Relaxed structures from a DFT study of AlMe2Cl adsorbed on α-cristobalite SiO2(101) with 4.9 single silanols per nm²

They can include metastable forms and reference structures, such as a clean host or a free molecule. Learned potentials proposed many of the starting structures, and made any amorphous part.

A slab (AlC2ClH22O64Si32), relaxed in r2SCAN+rVV10 with the first 40 atoms held:
122
Lattice="12.8567 0 0 -2.0524 12.6918 0 0 0 29" pbc="T T F"
H 7.08 2.814 5
H 3.353 5.987 5
H -0.375 9.16 5
H 8.755 12.333 5
H 1.73 0.184 5.474
H 10.859 3.357 5.474
H 7.132 6.53 5.474
H 3.405 9.703 5.474
O 5.86 1.102 6.332
O 2.133 4.275 6.332
O 11.262 7.448 6.332
O 7.535 10.621 6.332
Si 6.589 2.542 6.355
Si 2.862 5.715 6.355
Si -0.866 8.888 6.355
Si 8.264 12.061 6.355
Si 2.254 0.294 6.843
O 9.267 0.518 6.773
Si 11.383 3.467 6.843
O 5.539 3.691 6.773
Si 7.656 6.64 6.843
O 1.812 6.864 6.773
Si 3.929 9.813 6.843
O 10.941 10.037 6.773
O 0 2.816 6.898
O 9.129 5.989 6.898
O 5.402 9.162 6.898
O 1.675 12.335 6.898
Si 5.232 0.017 7.345
O 2.383 1.84 7.29
Si 1.505 3.19 7.345
O 11.512 5.013 7.29
Si 10.634 6.363 7.345
O 7.785 8.186 7.29
Si 6.907 9.536 7.345
O 4.058 11.358 7.29
O 7.806 2.577 7.414
O 4.078 5.75 7.414
O 0.351 8.923 7.414
O 9.48 12.096 7.414
Si 9.099 1.717 7.848
Si 5.374 4.891 7.848
O 10.408 2.668 7.867
O 6.681 5.842 7.864
Si 1.653 8.066 7.853
O 2.954 9.021 7.865
Si 10.78 11.242 7.86
O -0.771 12.192 7.862
O 5.254 0.661 8.822
O 1.595 3.813 8.825
O 6.939 10.182 8.818
O 10.633 6.954 8.858
O 8.858 1.128 9.331
O 5.131 4.312 9.33
O 1.475 7.498 9.358
O 10.594 10.729 9.384
O 0.132 2.107 10.19
O 5.547 8.456 10.216
O 1.804 11.644 10.233
Si 4.611 0.387 10.271
Si 0.937 3.51 10.254
O 9.194 5.307 10.327
Si 10.008 6.702 10.329
Si 6.289 9.894 10.261
O 3.573 1.565 10.638
O -0.103 4.717 10.555
O 5.237 11.065 10.615
O 9.05 7.932 10.733
Si 5.666 4.479 10.847
Si 9.366 1.292 10.855
Si 1.985 7.691 10.886
Si 11.076 10.917 10.924
O 10.851 0.67 10.992
O 7.122 3.801 10.967
O 3.461 7.092 11.11
O -0.304 10.306 11.128
O 5.831 6.037 11.245
Si 12.354 1.141 11.326
O 9.5 2.844 11.281
O 2.048 9.243 11.309
O 5.787 0.403 11.379
O 2.043 3.517 11.424
Si 8.629 4.206 11.381
O 11.214 6.653 11.426
Si 5.02 7.426 11.36
O 7.458 9.932 11.371
Si 1.247 10.644 11.387
O -1.693 12.469 11.389
Si -0.285 5.842 11.684
O 8.371 0.476 11.832
Si 3.395 2.688 11.802
O 4.625 3.732 11.824
O 0.95 6.857 11.825
Si 8.776 9.111 11.816
Si 5.023 12.199 11.754
O 10.051 10.104 11.869
O 12.444 2.055 12.684
O 5.243 8.115 12.818
O 1.442 11.351 12.839
H -0.307 3.978 12.935
O 8.727 4.839 12.861
O -0.406 4.945 13.098
H 6.133 8.048 13.193
H 2.343 11.376 13.189
O 4.655 11.496 13.173
H 3.063 1.072 13.307
O 3.268 2.011 13.258
O 8.383 8.533 13.276
H 11.859 1.897 13.438
H 5.026 10.625 13.351
H 9.12 4.309 13.573
H 9.045 8.046 13.789
H 9.925 6.526 14.049
H 11.268 7.679 14.289
C 10.734 6.826 14.722
Al 11.866 5.239 14.913
Cl 10.617 3.409 15.013
H 10.303 7.146 15.675
H 1.148 4.176 15.821
H 1.279 5.93 15.861
C 0.591 5.095 16.024
H 0.345 5.088 17.089

A slab (AlC2ClH22O64Si32), relaxed in r2SCAN+rVV10 with the first 40 atoms held:
122
Lattice="12.8567 0 0 -2.0524 12.6918 0 0 0 29" pbc="T T F"
H 7.08 2.814 5
H 3.353 5.987 5
H -0.375 9.16 5
H 8.755 12.333 5
H 1.73 0.184 5.474
H 10.859 3.357 5.474
H 7.132 6.53 5.474
H 3.405 9.703 5.474
O 5.86 1.102 6.332
O 2.133 4.275 6.332
O 11.262 7.448 6.332
O 7.535 10.621 6.332
Si 6.589 2.542 6.355
Si 2.862 5.715 6.355
Si -0.866 8.888 6.355
Si 8.264 12.061 6.355
Si 2.254 0.294 6.843
O 9.267 0.518 6.773
Si 11.383 3.467 6.843
O 5.539 3.691 6.773
Si 7.656 6.64 6.843
O 1.812 6.864 6.773
Si 3.929 9.813 6.843
O 10.941 10.037 6.773
O 0 2.816 6.898
O 9.129 5.989 6.898
O 5.402 9.162 6.898
O 1.675 12.335 6.898
Si 5.232 0.017 7.345
O 2.383 1.84 7.29
Si 1.505 3.19 7.345
O 11.512 5.013 7.29
Si 10.634 6.363 7.345
O 7.785 8.186 7.29
Si 6.907 9.536 7.345
O 4.058 11.358 7.29
O 7.806 2.577 7.414
O 4.078 5.75 7.414
O 0.351 8.923 7.414
O 9.48 12.096 7.414
Si 9.109 1.72 7.849
Si 5.378 4.889 7.848
O 10.407 2.68 7.861
O 6.675 5.852 7.865
Si 1.653 8.066 7.852
O 2.955 9.021 7.864
Si 10.774 11.236 7.852
O -0.775 12.186 7.865
O 5.266 0.639 8.835
O 1.519 3.831 8.826
O 10.663 7.018 8.817
O 6.888 10.189 8.819
O 8.945 1.142 9.344
O 5.191 4.285 9.334
O 10.53 10.656 9.34
O 1.5 7.489 9.356
O 9.177 5.38 10.219
Si 4.599 0.424 10.287
O 0.109 2.165 10.276
Si 0.872 3.592 10.283
Si 9.982 6.781 10.255
O 5.485 8.584 10.345
Si 6.258 10.016 10.287
O 1.707 11.731 10.266
O 3.602 1.66 10.591
O -0.145 4.801 10.626
O 8.97 7.995 10.584
O 5.247 11.211 10.644
Si 9.43 1.391 10.871
Si 5.686 4.5 10.859
Si 1.938 7.729 10.897
Si 11.058 10.844 10.86
O -0.331 10.196 10.999
O 10.888 0.756 11.135
O 7.159 3.907 11.109
O 9.574 2.967 11.198
O 5.799 6.086 11.172
O 3.416 7.13 11.202
O -1.656 12.404 11.24
Si 8.702 4.312 11.35
O 2.055 9.294 11.257
Si 1.179 10.65 11.35
O 5.734 0.425 11.436
Si 12.44 1.102 11.393
O 2.047 3.635 11.396
O 11.138 6.783 11.386
Si 4.975 7.444 11.354
O 7.463 10.037 11.358
Si 8.735 9.12 11.726
O 8.345 0.682 11.82
Si 3.363 2.763 11.753
O 4.64 3.758 11.839
Si -0.388 5.94 11.755
O 0.88 6.944 11.829
Si 5.056 12.335 11.817
O 10.043 10.058 11.855
O 8.905 4.985 12.819
O 1.318 11.345 12.809
O -0.186 1.736 12.871
O 5.318 7.985 12.909
H 6.268 8.197 13.065
O 8.249 8.389 13.108
H 0.719 1.708 13.208
O 3.016 2.038 13.166
H 9.792 4.915 13.195
O -0.741 5.273 13.194
O 5.026 11.705 13.29
H 3.46 1.207 13.367
H 8.679 7.57 13.376
H -0.191 4.556 13.521
H 1.639 10.775 13.524
H 4.359 11.075 13.599
H 2.578 6.157 13.681
H 4.006 5.227 14.142
C 3.379 6.081 14.42
Al 4.422 7.715 14.614
Cl 3.118 9.503 14.669
H 2.91 5.826 15.375
H 6.484 8.852 15.649
H 6.649 7.097 15.727
C 5.934 7.921 15.821
H 5.613 7.937 16.866

A slab (AlC2ClH22O64Si32), relaxed in r2SCAN+rVV10 with the first 40 atoms held:
122
Lattice="12.8567 0 0 -2.0524 12.6918 0 0 0 29" pbc="T T F"
H 7.08 2.814 5
H 3.353 5.987 5
H -0.375 9.16 5
H 8.755 12.333 5
H 1.73 0.184 5.474
H 10.859 3.357 5.474
H 7.132 6.53 5.474
H 3.405 9.703 5.474
O 5.86 1.102 6.332
O 2.133 4.275 6.332
O 11.262 7.448 6.332
O 7.535 10.621 6.332
Si 6.589 2.542 6.355
Si 2.862 5.715 6.355
Si -0.866 8.888 6.355
Si 8.264 12.061 6.355
Si 2.254 0.294 6.843
O 9.267 0.518 6.773
Si 11.383 3.467 6.843
O 5.539 3.691 6.773
Si 7.656 6.64 6.843
O 1.812 6.864 6.773
Si 3.929 9.813 6.843
O 10.941 10.037 6.773
O 0 2.816 6.898
O 9.129 5.989 6.898
O 5.402 9.162 6.898
O 1.675 12.335 6.898
Si 5.232 0.017 7.345
O 2.383 1.84 7.29
Si 1.505 3.19 7.345
O 11.512 5.013 7.29
Si 10.634 6.363 7.345
O 7.785 8.186 7.29
Si 6.907 9.536 7.345
O 4.058 11.358 7.29
O 7.806 2.577 7.414
O 4.078 5.75 7.414
O 0.351 8.923 7.414
O 9.48 12.096 7.414
Si 1.654 8.066 7.849
Si 10.78 11.235 7.848
Si 9.108 1.72 7.853
O 10.41 2.675 7.865
Si 5.372 4.89 7.852
O 6.679 5.841 7.865
O 2.952 9.026 7.861
O -0.779 12.197 7.865
O 5.262 0.672 8.817
O 1.486 3.842 8.819
O 10.667 6.985 8.835
O 6.922 10.177 8.826
O 5.128 4.31 9.34
O 1.491 7.489 9.344
O 10.592 10.633 9.335
O 8.955 1.143 9.357
O 1.721 11.726 10.218
Si 4.58 0.436 10.255
O 0.08 2.239 10.345
Si 0.855 3.67 10.287
O 9.16 5.385 10.265
Si 10 6.77 10.287
O 5.51 8.512 10.275
Si 6.274 9.939 10.283
O 3.568 1.65 10.583
O -0.155 4.866 10.644
O 9.004 8.006 10.591
O 5.257 11.148 10.624
Si 9.391 1.383 10.899
Si 5.655 4.498 10.86
Si 1.974 7.738 10.871
Si 11.087 10.847 10.86
O 7.122 3.85 10.999
O 3.433 7.104 11.137
O -0.296 10.255 11.11
O 10.869 0.784 11.206
O 5.797 6.059 11.24
O 2.119 9.315 11.198
O -1.658 12.434 11.175
O 9.508 2.949 11.258
Si 1.246 10.66 11.349
O 5.735 0.436 11.386
Si 12.428 1.101 11.356
O 2.06 3.691 11.358
Si 8.632 4.305 11.35
O 11.136 6.771 11.436
Si 4.985 7.449 11.393
O 7.449 9.981 11.397
Si 3.333 2.774 11.726
O 8.332 0.598 11.83
Si -0.347 5.991 11.817
O 0.889 7.03 11.82
Si 8.764 9.109 11.753
O 10.041 10.105 11.839
Si 5.013 12.285 11.754
O 4.64 3.713 11.855
O 8.771 5.001 12.809
O 1.451 11.334 12.818
O -0.084 1.643 12.91
O 5.217 8.084 12.87
H 0.867 1.855 13.064
O 2.847 2.042 13.107
H 6.122 8.054 13.208
O 8.417 8.383 13.165
H 2.338 11.265 13.193
O 4.66 11.614 13.192
O -0.375 5.361 13.29
H 3.275 1.22 13.372
H 8.861 7.552 13.366
H 9.093 4.433 13.524
H 5.202 10.886 13.509
H 11.814 4.733 13.601
H 7.971 12.522 13.706
H 9.406 11.59 14.14
C 8.783 12.441 14.432
Al 11.88 1.384 14.619
Cl 10.574 3.17 14.672
H 8.328 12.182 15.393
H 1.087 2.528 15.641
H 1.253 0.774 15.733
C 0.538 1.599 15.821
H 0.218 1.624 16.866

A slab (AlC2ClH22O64Si32), relaxed in r2SCAN+rVV10 with the first 40 atoms held:
122
Lattice="12.8567 0 0 -2.0524 12.6918 0 0 0 29" pbc="T T F"
H 7.08 2.814 5
H 3.353 5.987 5
H -0.375 9.16 5
H 8.755 12.333 5
H 1.73 0.184 5.474
H 10.859 3.357 5.474
H 7.132 6.53 5.474
H 3.405 9.703 5.474
O 5.86 1.102 6.332
O 2.133 4.275 6.332
O 11.262 7.448 6.332
O 7.535 10.621 6.332
Si 6.589 2.542 6.355
Si 2.862 5.715 6.355
Si -0.866 8.888 6.355
Si 8.264 12.061 6.355
Si 2.254 0.294 6.843
O 9.267 0.518 6.773
Si 11.383 3.467 6.843
O 5.539 3.691 6.773
Si 7.656 6.64 6.843
O 1.812 6.864 6.773
Si 3.929 9.813 6.843
O 10.941 10.037 6.773
O 0 2.816 6.898
O 9.129 5.989 6.898
O 5.402 9.162 6.898
O 1.675 12.335 6.898
Si 5.232 0.017 7.345
O 2.383 1.84 7.29
Si 1.505 3.19 7.345
O 11.512 5.013 7.29
Si 10.634 6.363 7.345
O 7.785 8.186 7.29
Si 6.907 9.536 7.345
O 4.058 11.358 7.29
O 7.806 2.577 7.414
O 4.078 5.75 7.414
O 0.351 8.923 7.414
O 9.48 12.096 7.414
Si 9.109 1.72 7.849
Si 5.378 4.889 7.848
O 10.407 2.68 7.861
O 6.675 5.852 7.865
Si 1.653 8.066 7.852
O 2.955 9.021 7.864
Si 10.774 11.236 7.852
O -0.775 12.186 7.865
O 5.266 0.638 8.835
O 1.52 3.831 8.826
O 10.663 7.018 8.818
O 6.888 10.188 8.82
O 8.945 1.142 9.344
O 5.19 4.286 9.334
O 10.53 10.656 9.34
O 1.5 7.488 9.357
O 9.176 5.379 10.218
Si 4.599 0.423 10.287
O 0.108 2.165 10.276
Si 0.872 3.592 10.283
Si 9.982 6.781 10.255
O 5.484 8.584 10.347
Si 6.258 10.015 10.288
O 1.707 11.73 10.265
O 3.601 1.659 10.591
O -0.145 4.801 10.625
O 8.969 7.995 10.584
O 5.247 11.211 10.645
Si 9.429 1.391 10.871
Si 5.685 4.499 10.859
Si 1.937 7.728 10.898
Si 11.058 10.843 10.86
O -0.332 10.195 10.999
O 10.887 0.756 11.137
O 7.159 3.907 11.109
O 9.574 2.967 11.199
O 5.797 6.085 11.173
O 3.415 7.129 11.204
O -1.657 12.404 11.24
Si 8.701 4.312 11.349
O 2.054 9.294 11.258
Si 1.178 10.65 11.35
O 5.734 0.425 11.437
Si 12.44 1.102 11.393
O 2.046 3.634 11.396
O 11.137 6.782 11.386
Si 4.974 7.444 11.356
O 7.463 10.037 11.359
Si 8.735 9.119 11.726
O 8.344 0.682 11.82
Si 3.362 2.762 11.753
O 4.639 3.757 11.839
Si -0.389 5.938 11.755
O 0.879 6.943 11.829
Si 5.055 12.335 11.818
O 10.043 10.058 11.855
O 8.904 4.986 12.818
O 1.317 11.346 12.808
O -0.185 1.737 12.87
O 5.319 7.983 12.911
H 6.268 8.196 13.066
O 8.25 8.388 13.108
H 0.72 1.707 13.208
O 3.015 2.036 13.165
H 9.792 4.917 13.194
O -0.742 5.269 13.192
O 5.026 11.704 13.291
H 3.459 1.204 13.366
H 8.679 7.567 13.374
H -0.197 4.545 13.513
H 1.638 10.777 13.524
H 4.359 11.074 13.6
H 2.584 6.151 13.683
H 4.012 5.227 14.155
C 3.382 6.081 14.425
Al 4.422 7.717 14.617
Cl 3.117 9.504 14.668
H 2.908 5.83 15.38
H 6.65 7.105 15.733
H 6.48 8.859 15.657
C 5.933 7.927 15.826
H 5.608 7.941 16.87

A slab (AlC2ClH22O64Si32), relaxed in r2SCAN+rVV10 with the first 40 atoms held:
122
Lattice="12.8567 0 0 -2.0524 12.6918 0 0 0 29" pbc="T T F"
H 7.08 2.814 5
H 3.353 5.987 5
H -0.375 9.16 5
H 8.755 12.333 5
H 1.73 0.184 5.474
H 10.859 3.357 5.474
H 7.132 6.53 5.474
H 3.405 9.703 5.474
O 5.86 1.102 6.332
O 2.133 4.275 6.332
O 11.262 7.448 6.332
O 7.535 10.621 6.332
Si 6.589 2.542 6.355
Si 2.862 5.715 6.355
Si -0.866 8.888 6.355
Si 8.264 12.061 6.355
Si 2.254 0.294 6.843
O 9.267 0.518 6.773
Si 11.383 3.467 6.843
O 5.539 3.691 6.773
Si 7.656 6.64 6.843
O 1.812 6.864 6.773
Si 3.929 9.813 6.843
O 10.941 10.037 6.773
O 0 2.816 6.898
O 9.129 5.989 6.898
O 5.402 9.162 6.898
O 1.675 12.335 6.898
Si 5.232 0.017 7.345
O 2.383 1.84 7.29
Si 1.505 3.19 7.345
O 11.512 5.013 7.29
Si 10.634 6.363 7.345
O 7.785 8.186 7.29
Si 6.907 9.536 7.345
O 4.058 11.358 7.29
O 7.806 2.577 7.414
O 4.078 5.75 7.414
O 0.351 8.923 7.414
O 9.48 12.096 7.414
Si 1.646 8.065 7.846
Si 9.106 1.718 7.853
O 10.407 2.676 7.862
Si 5.377 4.89 7.851
O 6.677 5.85 7.864
O 2.955 9.013 7.867
Si 10.784 11.24 7.85
O -0.774 12.197 7.862
O 5.265 0.665 8.82
O 1.546 3.846 8.815
O 10.635 7.009 8.828
O 6.901 10.147 8.84
O 8.935 1.133 9.348
O 5.192 4.292 9.34
O 1.396 7.49 9.334
O 10.631 10.665 9.353
O 0.098 2.168 10.205
O 1.848 11.642 10.248
Si 4.626 0.399 10.272
Si 0.88 3.584 10.254
O 9.197 5.369 10.272
Si 10.001 6.772 10.291
Si 6.288 9.961 10.319
O 5.505 8.546 10.41
O 3.568 1.573 10.615
O -0.145 4.781 10.596
O 9.009 7.986 10.684
O 5.286 11.178 10.658
Si 1.939 7.649 10.846
Si 9.439 1.363 10.872
Si 5.685 4.484 10.871
Si -1.708 10.894 10.873
O 3.405 6.987 10.958
O 10.909 0.739 11.11
O 7.16 3.875 11.098
O -0.241 10.274 11.123
O 9.571 2.935 11.211
O 5.794 6.05 11.25
O -1.597 12.462 11.236
O 2.112 9.202 11.264
O 5.785 0.462 11.393
Si 12.452 1.13 11.35
O 2.041 3.592 11.38
Si 8.696 4.283 11.375
O 11.185 6.775 11.395
Si 4.911 7.396 11.39
O 7.499 10.021 11.392
Si 1.315 10.605 11.38
Si 3.353 2.718 11.743
O 8.395 0.613 11.85
O 4.638 3.696 11.823
Si -0.365 5.893 11.752
O 0.919 6.878 11.838
Si 8.813 9.164 11.778
O 10.104 10.13 11.838
Si 5.061 12.318 11.8
O -0.186 1.825 12.81
O 8.874 4.906 12.863
O 1.554 11.263 12.85
H 0.714 1.772 13.161
O 2.983 2.033 13.174
H 9.767 4.89 13.229
O -0.703 5.167 13.168
C 4.978 7.968 13.151
H 4.444 8.918 13.238
H 2.472 11.296 13.158
O 4.716 11.665 13.232
H -0.371 4.272 13.298
O 8.471 8.603 13.265
H 3.437 1.219 13.414
H 6.047 8.08 13.374
H 8.952 7.866 13.648
H 4.528 7.208 13.794
H 5.433 11.255 13.786
H 7.331 10.191 14.36
O 6.459 10.355 14.733
Al 5.678 9.029 15.5
H 3.338 10.016 15.55
Cl 6.912 7.46 16.173
H 3.315 8.363 16.174
C 3.887 9.293 16.158
H 3.901 9.675 17.182

A slab (H16O64Si32), relaxed in r2SCAN+rVV10 with the first 40 atoms held:
112
Lattice="12.8567 0 0 -2.0524 12.6918 0 0 0 25" pbc="T T F"
H 7.08 2.814 5
H 3.353 5.987 5
H -0.375 9.16 5
H 8.755 12.333 5
H 1.73 0.184 5.474
H 10.859 3.357 5.474
H 7.132 6.53 5.474
H 3.405 9.703 5.474
O 5.86 1.102 6.332
O 2.133 4.275 6.332
O 11.262 7.448 6.332
O 7.535 10.621 6.332
Si 6.589 2.542 6.355
Si 2.862 5.715 6.355
Si -0.866 8.888 6.355
Si 8.264 12.061 6.355
Si 2.254 0.294 6.843
O 9.267 0.518 6.773
Si 11.383 3.467 6.843
O 5.539 3.691 6.773
Si 7.656 6.64 6.843
O 1.812 6.864 6.773
Si 3.929 9.813 6.843
O 10.941 10.037 6.773
O 0 2.816 6.898
O 9.129 5.989 6.898
O 5.402 9.162 6.898
O 1.675 12.335 6.898
Si 5.232 0.017 7.345
O 2.383 1.84 7.29
Si 1.505 3.19 7.345
O 11.512 5.013 7.29
Si 10.634 6.363 7.345
O 7.785 8.186 7.29
Si 6.907 9.536 7.345
O 4.058 11.358 7.29
O 7.806 2.577 7.414
O 4.078 5.75 7.414
O 0.351 8.923 7.414
O 9.48 12.096 7.414
Si 9.1 1.718 7.849
O 10.409 2.667 7.867
Si 5.38 4.893 7.852
O 6.681 5.849 7.862
Si 1.651 8.065 7.855
O 2.953 9.02 7.863
Si 10.779 11.239 7.854
O -0.775 12.193 7.865
O 5.251 0.658 8.823
O 1.531 3.797 8.84
O 10.661 7.001 8.825
O 6.939 10.181 8.821
O 8.853 1.142 9.336
O 5.202 4.325 9.352
O 1.463 7.503 9.359
O 10.581 10.685 9.361
O 9.242 5.3 10.232
O 5.472 8.506 10.21
O 1.737 11.689 10.234
Si 4.582 0.412 10.265
O 0.06 2.171 10.3
Si 0.885 3.568 10.298
Si 9.998 6.732 10.266
Si 6.259 9.92 10.254
O 3.571 1.621 10.61
O -0.118 4.796 10.612
O 8.962 7.923 10.607
O 5.237 11.121 10.589
Si 9.358 1.316 10.862
Si 5.677 4.54 10.888
Si 1.936 7.715 10.896
Si 11.044 10.867 10.903
O 10.827 0.667 11.01
O 7.15 3.93 11.135
O 3.409 7.108 11.14
O -0.333 10.274 11.133
O 9.506 2.873 11.267
O 5.793 6.107 11.263
O 2.044 9.28 11.28
O -1.722 12.423 11.343
O 5.746 0.414 11.387
Si 12.338 1.105 11.367
O 2.039 3.571 11.427
Si 8.704 4.271 11.373
O 11.158 6.764 11.394
Si 4.958 7.482 11.365
O 7.416 9.925 11.385
Si 1.211 10.659 11.376
Si 8.73 9.054 11.745
Si 5.003 12.232 11.747
O 8.332 0.533 11.837
Si 3.383 2.732 11.784
O 4.621 3.771 11.83
Si -0.369 5.915 11.755
O 0.888 6.927 11.845
O 10.003 10.048 11.835
O 12.459 1.851 12.813
O 8.945 4.96 12.832
O 5.189 8.196 12.815
O 1.404 11.365 12.833
H 3.149 1.062 13.241
O 3.24 2.02 13.226
H 9.854 4.924 13.16
O -0.719 5.19 13.171
H 6.089 8.141 13.164
O 8.374 8.341 13.165
H 2.304 11.367 13.185
O 4.662 11.493 13.156
H 8.746 7.468 13.33
H 4.966 10.584 13.263
H -0.28 4.352 13.355
H 12.396 1.314 13.606
